Computed properties of CrMn2Cu (Fm-3m)

This crystal was modelled from CrMn2Ni (Fm-3m; itself a constructed crystal) by replacing Ni by Cu. Under r2SCAN, the cell relaxed in another spin state than its last run found. The relaxed state has a net moment of 9.3 μB per cell, against 11.8, and lies 0.437 eV per cell higher. The last r2SCAN run on this cell left a stress of 13.6 GPa, so it isn't at rest in the electronic state that this run found. That state may be a false one, with values that are far off.

How was it computed?
The geometry is from r2SCAN (VASP, 500 eV cutoff) under symmetry constraints. Values from the machine-learned potential PET-OMat-S follow a separate relaxation.

Computing times, on virtual CPUs of a shared Intel Xeon server
Method | k-points | One run
r2SCAN (VASP) | 12×12×12 | not given
MS-B86bl (VASP) | 12×12×12 | not given
PET-OMat-S | n/a | under 1 s on 1 CPU
PBEsol+DMFT (w2dynamics) | 18×18×18 | 16 min on 8 CPUs
One run is the wall time to compute the 4-atom cell from scratch, at fixed geometry with those k-points, plus any analysis of its bands, orbitals and charges, which differs between methods. DMFT's k-points and times are for primitive cells, which can have fewer atoms, and one run covers its bands and all the iterations of its loop.

r2SCAN tends to overstate a metal's moments. The formation energy's elemental references include antiferromagnetic fcc Mn. The Fermi velocity is from interpolated bands, which at times puts it 10 to 20% too low. The density of states is a broadened average over interpolated bands, and can be 20% or more from the value at the Fermi level itself. Bulk CrMn2Cu was computed with parallel spins. At its relaxed geometry under PBEsol, one antiparallel start ends about 65 meV per magnetic atom higher, and no other order was tried. That test may not hold for r2SCAN, which finds much larger moments.

Where are the atoms?
The crystal is cubic, Fm-3m (No. 225), with a = 5.990 Å. Its sites are Cr 4a (0, 0, 0); Mn 8c (1/4, 1/4, 1/4); Cu 4b (0, 0, 1/2).

What is known of its stability?
At 0 K, r2SCAN finds it unstable against strain, though PBEsol in the program VASP finds no imaginary vibration at the zone centre. In r2SCAN it is unstable against its elements.

What does the calculation predict?
Property | r2SCAN | PET-OMat-S
Formation energy (eV/atom) | 0.449 | 0.112
Spin moment per atom (μB) | 2.94 | n/a
Volume per atom (Å³) | 13.43 | 12.27
Density of states at E_F (states/eV per atom) | 0.84 | n/a
Mean Fermi velocity (10⁵ m/s) | 2.8 | n/a

It has no band gap in r2SCAN, and the states at the Fermi level are mainly Mn d and Cr d. Dynamical mean-field theory (PBEsol+DMFT in w2dynamics; U = 4.5 eV and J = 0.7 eV on Cr d; U = 9.4 eV and J = 0.98 eV on Cu d; U = 6 eV and J = 0.76 eV on Mn d) describes the paramagnet at 600 K. Such results depend on U and J. The paramagnet is a bad metal, in which d electrons of Cr and Mn scatter too strongly to form quasiparticles, so it has no mass enhancement. It has unscreened d moments of up to 3.5 μB.